Relaxed structures: P63/mmc Mg(0001) on Pnma ZrGe(110)

10 cells of Mg(0001) on 2 of ZrGe(110), with [1-100] along [001]; the film is strained by +2.9% and −0.8% in the plane and −0.5% along its normal. The learned potential PET-MAD placed the film on the substrate, for up to three pairs of terminations. DFT then relaxed up to 6 Å on each side of the interface, with the rest of the substrate held and the rest of the film rigid, and the same atoms of each slab alone.

The interface (Ge28Mg50Zr28), relaxed in r2SCAN+rVV10:
106
Lattice="5.3993 0 0 0 16.1698 0 0 0 38.4" pbc="T T F"
Zr 0.528 3.167 7.623
Zr 0.528 11.252 7.623
Ge 3.235 2.324 7.674
Ge 3.235 10.409 7.674
Ge 0.763 5.801 7.941
Ge 0.763 13.886 7.941
Zr 3.346 4.989 8.648
Zr 3.346 13.074 8.648
Zr 1.976 0.031 9.065
Zr 1.976 8.116 9.065
Ge 4.604 7.355 9.221
Ge 4.604 15.44 9.221
Ge 1.893 2.669 9.857
Ge 1.893 10.754 9.857
Zr 4.684 1.843 10.227
Zr 4.684 9.928 10.227
Zr 0.683 5.005 10.741
Zr 0.683 13.09 10.741
Ge 3.525 4.18 11.216
Ge 3.525 12.265 11.216
Ge 0.777 7.62 11.488
Ge 0.777 15.705 11.488
Zr 3.388 6.821 11.92
Zr 3.388 14.906 11.92
Zr 1.993 1.842 12.456
Zr 1.993 9.927 12.456
Ge 4.578 1.045 12.869
Ge 4.578 9.13 12.869
Ge 1.878 4.489 13.199
Ge 1.878 12.573 13.199
Zr 4.696 3.689 13.613
Zr 4.696 11.774 13.651
Zr 0.702 6.838 14.132
Zr 0.71 14.905 14.159
Ge 3.519 6.017 14.566
Ge 3.521 14.098 14.604
Ge 0.814 1.364 14.926
Ge 0.822 9.476 14.921
Zr 3.402 8.654 15.331
Zr 3.397 0.561 15.357
Zr 1.995 3.717 15.836
Zr 2.033 11.812 15.875
Ge 4.628 2.933 16.194
Ge 4.63 10.998 16.268
Ge 1.869 6.328 16.613
Ge 1.904 14.442 16.697
Zr 4.654 5.549 17.073
Zr 4.712 13.625 17.117
Zr 0.69 8.652 17.522
Zr 0.66 0.625 17.577
Ge 3.454 7.882 17.997
Ge 3.468 15.998 18.111
Zr 3.266 2.515 18.418
Ge 0.84 11.288 18.445
Ge 0.621 3.315 18.461
Zr 3.494 10.446 18.619
Mg 1.928 5.799 19.283
Mg 2.276 13.447 19.325
Mg 4.916 15.01 20.197
Mg 4.616 7.617 20.333
Mg 4.605 4.679 20.434
Mg 2.159 0.261 20.556
Mg 1.313 9.599 20.572
Mg 4.997 12.192 20.62
Mg 4.912 1.703 20.717
Mg 2.046 3.271 20.995
Mg 3.859 9.782 22.488
Mg 1.106 14.48 22.875
Mg 3.714 6.428 23.018
Mg 1.047 4.937 23.14
Mg 1.077 8.05 23.11
Mg 3.84 16.135 23.116
Mg 1.148 1.549 23.243
Mg 3.9 3.22 23.243
Mg 1.151 11.323 23.161
Mg 3.778 12.999 23.155
Mg 4.652 1.613 25.668
Mg 1.952 3.23 25.668
Mg 4.652 4.847 25.668
Mg 1.952 6.464 25.668
Mg 4.652 8.081 25.668
Mg 1.952 9.698 25.668
Mg 4.652 11.315 25.668
Mg 1.952 12.932 25.668
Mg 4.652 14.549 25.668
Mg 1.952 16.166 25.668
Mg 1.103 1.609 28.251
Mg 3.802 3.226 28.251
Mg 1.103 4.843 28.251
Mg 3.802 6.46 28.251
Mg 1.103 8.077 28.251
Mg 3.802 9.694 28.251
Mg 1.103 11.311 28.251
Mg 3.802 12.928 28.251
Mg 1.103 14.545 28.251
Mg 3.802 16.162 28.251
Mg 4.652 1.613 30.853
Mg 1.952 3.23 30.853
Mg 4.652 4.847 30.853
Mg 1.952 6.464 30.853
Mg 4.652 8.081 30.853
Mg 1.952 9.698 30.853
Mg 4.652 11.315 30.853
Mg 1.952 12.931 30.853
Mg 4.652 14.549 30.853
Mg 1.952 16.166 30.853

The strained slab of P63/mmc Mg(0001) alone (Mg50), relaxed in r2SCAN+rVV10:
50
Lattice="5.3993 0 0 0 16.1698 0 0 0 24" pbc="T T F"
Mg 4.652 1.594 6.819
Mg 1.951 3.21 6.823
Mg 4.652 4.827 6.819
Mg 1.952 6.443 6.816
Mg 4.653 8.061 6.819
Mg 1.952 9.678 6.818
Mg 4.653 11.298 6.816
Mg 1.955 12.912 6.825
Mg 4.653 14.529 6.819
Mg 1.953 16.147 6.82
Mg 1.119 1.597 9.422
Mg 3.819 3.214 9.42
Mg 1.118 4.832 9.422
Mg 3.818 6.447 9.42
Mg 1.118 8.064 9.421
Mg 3.817 9.681 9.421
Mg 1.117 11.298 9.421
Mg 3.818 12.915 9.422
Mg 1.12 14.534 9.42
Mg 3.82 16.15 9.42
Mg 4.649 1.595 12
Mg 1.949 3.212 12
Mg 4.649 4.829 12
Mg 1.949 6.446 12
Mg 4.649 8.063 12
Mg 1.949 9.68 12
Mg 4.649 11.297 12
Mg 1.949 12.914 12
Mg 4.649 14.531 12
Mg 1.949 16.148 12
Mg 1.099 1.591 14.583
Mg 3.799 3.208 14.583
Mg 1.099 4.825 14.583
Mg 3.799 6.442 14.583
Mg 1.099 8.059 14.583
Mg 3.799 9.676 14.583
Mg 1.099 11.293 14.583
Mg 3.799 12.91 14.583
Mg 1.099 14.527 14.583
Mg 3.799 16.144 14.583
Mg 4.649 1.595 17.184
Mg 1.949 3.211 17.184
Mg 4.649 4.828 17.184
Mg 1.949 6.445 17.184
Mg 4.649 8.062 17.184
Mg 1.949 9.679 17.184
Mg 4.649 11.296 17.184
Mg 1.949 12.913 17.184
Mg 4.649 14.53 17.184
Mg 1.949 16.147 17.184

The interface (Ge28Mg50Zr28), relaxed in r2SCAN+rVV10:
106
Lattice="5.3993 0 0 0 16.1698 0 0 0 38.4" pbc="T T F"
Ge 0.64 5.754 7.294
Ge 0.64 13.839 7.294
Zr 3.322 5.12 7.95
Zr 3.322 13.205 7.95
Ge 4.634 7.476 8.418
Ge 4.634 15.561 8.418
Zr 1.991 8.077 8.483
Zr 1.991 16.162 8.483
Ge 1.979 2.696 8.865
Ge 1.979 10.781 8.865
Zr 4.74 1.869 9.584
Zr 4.74 9.954 9.584
Zr 0.687 4.982 10.006
Zr 0.687 13.067 10.006
Ge 3.518 4.162 10.457
Ge 3.518 12.247 10.457
Ge 0.749 7.614 10.803
Ge 0.749 15.699 10.803
Zr 3.386 6.816 11.194
Zr 3.386 14.901 11.194
Zr 1.98 1.883 11.678
Zr 1.98 9.968 11.678
Ge 4.551 1.051 12.168
Ge 4.551 9.136 12.168
Ge 1.874 4.515 12.47
Ge 1.874 12.6 12.47
Zr 4.693 3.694 12.912
Zr 4.693 11.778 12.912
Zr 0.707 6.824 13.414
Zr 0.707 14.909 13.414
Ge 3.517 14.119 13.819
Ge 3.518 6.029 13.852
Ge 0.846 1.399 14.159
Ge 0.855 9.48 14.175
Zr 3.424 0.578 14.639
Zr 3.43 8.651 14.671
Zr 2.014 3.731 15.115
Zr 2.03 11.815 15.12
Ge 4.621 2.924 15.555
Ge 4.62 10.988 15.571
Ge 1.929 14.481 15.847
Ge 1.912 6.406 15.88
Zr 4.749 13.655 16.244
Zr 4.707 5.596 16.336
Zr 0.728 0.589 16.765
Zr 0.705 8.682 16.787
Ge 3.517 15.935 17.409
Ge 3.479 7.894 17.554
Ge 0.778 3.161 17.658
Ge 0.813 11.276 17.675
Zr 3.385 2.419 17.929
Zr 3.452 10.631 18.038
Zr 1.982 5.497 18.4
Zr 2.066 13.63 18.369
Ge 4.763 13.267 18.917
Ge 4.616 4.863 19.006
Mg 0.588 1.806 20.134
Mg 0.85 8.101 20.096
Mg 3.249 0.006 20.27
Mg 0.783 11.278 20.486
Mg 3.274 3.325 20.88
Mg 3.422 6.572 20.934
Mg 0.668 14.599 20.939
Mg 3.575 9.636 20.983
Mg 3.325 12.806 21.061
Mg 0.737 5.008 21.165
Mg 4.303 1.586 23.248
Mg 1.594 0.051 23.331
Mg 1.556 9.713 23.274
Mg 1.552 3.191 23.43
Mg 4.317 8.057 23.431
Mg 4.237 14.598 23.42
Mg 4.219 4.84 23.484
Mg 1.593 6.546 23.5
Mg 4.296 11.326 23.473
Mg 1.525 12.928 23.457
Mg 3.424 0.004 25.974
Mg 0.724 1.621 25.974
Mg 3.424 3.237 25.974
Mg 0.724 4.854 25.974
Mg 3.424 6.471 25.974
Mg 0.724 8.088 25.974
Mg 3.424 9.705 25.974
Mg 0.724 11.322 25.974
Mg 3.424 12.939 25.974
Mg 0.724 14.556 25.974
Mg 1.574 0 28.557
Mg 4.274 1.616 28.557
Mg 1.574 3.233 28.557
Mg 4.274 4.85 28.557
Mg 1.574 6.467 28.557
Mg 4.274 8.085 28.557
Mg 1.574 9.701 28.557
Mg 4.274 11.318 28.557
Mg 1.574 12.935 28.557
Mg 4.274 14.552 28.557
Mg 3.424 0.003 31.159
Mg 0.725 1.62 31.159
Mg 3.424 3.237 31.159
Mg 0.725 4.854 31.159
Mg 3.424 6.471 31.159
Mg 0.725 8.088 31.159
Mg 3.424 9.705 31.159
Mg 0.725 11.322 31.159
Mg 3.424 12.939 31.159
Mg 0.725 14.556 31.159
